Relaxed structures from a DFT study of these cases:
- solid Ru(C12H13)(C5Me5) (C12H13 has SMILES CC1(C)C=CC=C2C=CC=C[C-]21); molecular crystal, 4 formula units per primitive cell
- gaseous Ru(C12H13)(C5Me5) (C12H13 has SMILES CC1(C)C=CC=C2C=CC=C[C-]21); 4 formula units per primitive cell

They can include metastable forms, forms that only their symmetry keeps from distorting, and reference structures, such as a clean host or a free molecule. Many lattices were held, and may come from another functional.

The crystal (RuC22H28), relaxed in rev-vdW-DF2 with the lattice free:
{"group": "P2_1/c", "cell": {"a": 13.592, "b": 8.475, "c": 15.96, "beta": 102.97}, "sites": [["C", "4e", 0.0165, 0.7304, 0.8421], ["C", "4e", 0.1022, 0.6748, 0.0901], ["C", "4e", 0.1109, 0.0582, 0.9154], ["C", "4e", 0.1258, 0.7405, 0.3804], ["C", "4e", 0.1507, 0.5327, 0.074], ["C", "4e", 0.1637, 0.697, 0.6293], ["C", "4e", 0.1696, 0.5901, 0.4121], ["C", "4e", 0.1952, 0.0165, 0.3478], ["C", "4e", 0.2076, 0.6496, 0.8804], ["C", "4e", 0.2375, 0.0547, 0.7263], ["C", "4e", 0.2491, 0.0159, 0.6348], ["C", "4e", 0.272, 0.7155, 0.6508], ["C", "4e", 0.2776, 0.6071, 0.4319], ["C", "4e", 0.2934, 0.1588, 0.5978], ["C", "4e", 0.3005, 0.7319, 0.9127], ["C", "4e", 0.3137, 0.6324, 0.1344], ["C", "4e", 0.3395, 0.586, 0.6782], ["C", "4e", 0.355, 0.0189, 0.9607], ["C", "4e", 0.405, 0.6695, 0.921], ["C", "4e", 0.42, 0.6238, 0.1417], ["C", "4e", 0.4415, 0.6016, 0.6849], ["C", "4e", 0.4823, 0.7481, 0.6651], ["H", "4e", 0.0027, 0.2326, 0.2262], ["H", "4e", 0.0033, 0.1049, 0.6555], ["H", "4e", 0.0212, 0.6933, 0.0655], ["H", "4e", 0.0326, 0.2026, 0.1243], ["H", "4e", 0.041, 0.0343, 0.9373], ["H", "4e", 0.0889, 0.1137, 0.8511], ["H", "4e", 0.1042, 0.0598, 0.5364], ["H", "4e", 0.1295, 0.074, 0.3646], ["H", "4e", 0.1303, 0.5829, 0.6388], ["H", "4e", 0.1551, 0.1452, 0.9596], ["H", "4e", 0.1835, 0.0199, 0.2771], ["H", "4e", 0.1921, 0.1626, 0.7267], ["H", "4e", 0.2008, 0.5431, 0.253], ["H", "4e", 0.2394, 0.2422, 0.0901], ["H", "4e", 0.2622, 0.0888, 0.3747], ["H", "4e", 0.3078, 0.0271, 0.1922], ["H", "4e", 0.3083, 0.1312, 0.5342], ["H", "4e", 0.3124, 0.0741, 0.7693], ["H", "4e", 0.3197, 0.1361, 0.9579], ["H", "4e", 0.3643, 0.1999, 0.6403], ["H", "4e", 0.3982, 0.0005, 0.0273], ["H", "4e", 0.4072, 0.5399, 0.9263], ["H", "4e", 0.4099, 0.0216, 0.9192], ["H", "4e", 0.4337, 0.7024, 0.8638], ["H", "4e", 0.4363, 0.2402, 0.3298], ["H", "4e", 0.4528, 0.5109, 0.1297], ["H", "4e", 0.4572, 0.7181, 0.9782], ["H", "4e", 0.4915, 0.5011, 0.7057], ["Ru", "4e", 0.2094, 0.7302, 0.0115]]}

A free molecule (22 C, 28 H and 1 Ru atoms), relaxed in rev-vdW-DF2:
51
pbc="F F F"
H -3.473 0.854 -2.622
H -1.554 1.252 -4.184
H -3.178 1.12 -0.198
H 0.692 1.78 -3.282
H -0.784 4.081 2.144
H -1.904 4.062 0.748
H -0.138 4.081 0.48
H -2.081 0.536 2.045
H -3.01 2.047 1.796
H -1.809 1.951 3.099
H 2.99 -2.686 2.279
H 2.279 -1.19 2.924
H 3.546 -1.107 1.68
H 3.632 -2.612 -1.274
H 3.888 -0.999 -0.573
H 3.107 -1.161 -2.159
H -1.53 -1.861 2.46
H 0.009 -1.512 3.271
H -0.389 -3.181 2.804
H 1.14 -1.484 -3.196
H 0.285 -3.025 -2.946
H -0.608 -1.485 -2.909
H -2.067 -3.301 -0.64
H -2.243 -1.635 -1.246
H -2.509 -1.985 0.476
H 0.559 1.372 2.647
H 2.578 1.722 1.186
H 2.254 1.936 -1.31
C -2.489 1.105 -2.218
C -1.399 1.326 -3.105
C -2.318 1.245 -0.86
C -0.156 1.625 -2.609
C -0.937 3.687 1.125
C -2.025 1.636 2.066
C 2.658 -1.668 2.008
C 3.183 -1.609 -1.158
C -0.463 -2.124 2.489
C 0.337 -1.97 -2.622
C -1.888 -2.238 -0.395
C -0.922 2.145 1.135
C 0.414 1.565 1.578
C 1.567 1.764 0.77
C 1.393 1.851 -0.642
C -1.054 1.577 -0.286
C 0.069 1.73 -1.197
C 1.611 -1.708 0.94
C 1.845 -1.69 -0.492
C 0.192 -1.918 1.159
C 0.577 -1.866 -1.15
C -0.437 -1.998 -0.127
Ru 0.561 -0.037 0.092

A free molecule (22 C, 28 H and 1 Ru atoms), relaxed in rev-vdW-DF2:
51
pbc="F F F"
H -2.758 3.067 -1.634
H -4.163 0.997 -1.777
H -0.307 2.911 -1.688
H -3.087 -1.234 -1.831
H 2.398 0.212 -4.006
H 0.941 1.214 -4.281
H 0.78 -0.542 -3.998
H 1.947 2.104 -0.769
H 1.76 2.731 -2.436
H 3.122 1.665 -2.038
H -1.18 -3.235 3.132
H -0.324 -3.693 1.642
H -1.98 -3.058 1.553
H -3.157 -0.032 2.832
H -3.208 -1.18 1.472
H -3.071 0.558 1.154
H 2.989 -1.742 1.753
H 1.87 -3.119 1.831
H 2.3 -2.238 3.315
H -1.573 2.356 1.122
H -1.089 2.536 2.826
H 0.086 2.847 1.524
H 2.153 2.062 1.706
H 3.118 0.573 1.702
H 2.48 1.213 3.234
H 2.774 -0.59 -1.074
H 1.471 -2.742 -1.147
H -1.016 -2.647 -1.579
C -2.277 2.087 -1.676
C -3.074 0.912 -1.752
C -0.903 1.995 -1.696
C -2.481 -0.324 -1.79
C 1.344 0.358 -3.714
C 2.056 1.857 -1.836
C -1.017 -2.956 2.075
C -2.745 -0.247 1.829
C 2.077 -2.119 2.239
C -0.746 2.197 1.832
C 2.249 1.066 2.163
C 1.237 0.615 -2.197
C 1.716 -0.561 -1.358
C 0.998 -1.789 -1.398
C -0.41 -1.738 -1.606
C -0.228 0.739 -1.756
C -1.054 -0.458 -1.762
C -0.479 -1.565 1.961
C -1.255 -0.356 1.866
C 0.923 -1.191 2.026
C -0.336 0.761 1.877
C 1.002 0.258 1.991
Ru 0.124 -0.535 0.145

A free molecule (22 C, 28 H and 1 Ru atoms), relaxed in rev-vdW-DF2:
51
pbc="F F F"
H 2.538 -1.534 -3.301
H 0.236 -1.944 -4.201
H 2.926 -1.446 -0.877
H -1.69 -2.123 -2.653
H 1.125 -3.815 2.457
H 1.802 -4.095 0.824
H 0.034 -3.972 1.052
H 2.547 -0.463 1.459
H 3.276 -2.08 1.208
H 2.5 -1.689 2.756
H -3.717 2.767 -0.482
H -3.808 1.293 0.508
H -3.585 1.168 -1.25
H -1.069 2.612 -3.179
H -2.055 1.159 -2.892
H -0.312 1 -3.171
H -1.142 1.79 3.239
H -2.747 1.673 2.488
H -1.943 3.253 2.623
H 1.789 1.208 -2.151
H 1.903 2.952 -1.81
H 2.618 1.771 -0.685
H 2.337 2.007 1.5
H 1.131 1.941 2.799
H 1.448 3.476 1.96
H 0.141 -0.944 2.879
H -2.227 -1.285 2.094
H -2.635 -1.861 -0.331
C 1.696 -1.63 -2.612
C 0.389 -1.858 -3.123
C 1.908 -1.572 -1.252
C -0.678 -1.964 -2.268
C 1.006 -3.578 1.386
C 2.434 -1.538 1.666
C -3.306 1.749 -0.359
C -1.079 1.623 -2.686
C -1.773 2.179 2.426
C 1.76 1.96 -1.347
C 1.354 2.384 1.818
C 1.084 -2.055 1.161
C -0.034 -1.29 1.854
C -1.38 -1.482 1.431
C -1.617 -1.773 0.057
C 0.842 -1.697 -0.313
C -0.5 -1.858 -0.849
C -1.821 1.786 -0.173
C -0.831 1.746 -1.217
C -1.131 1.971 1.09
C 0.467 1.909 -0.6
C 0.291 2.064 0.815
Ru -0.505 0.106 0.235
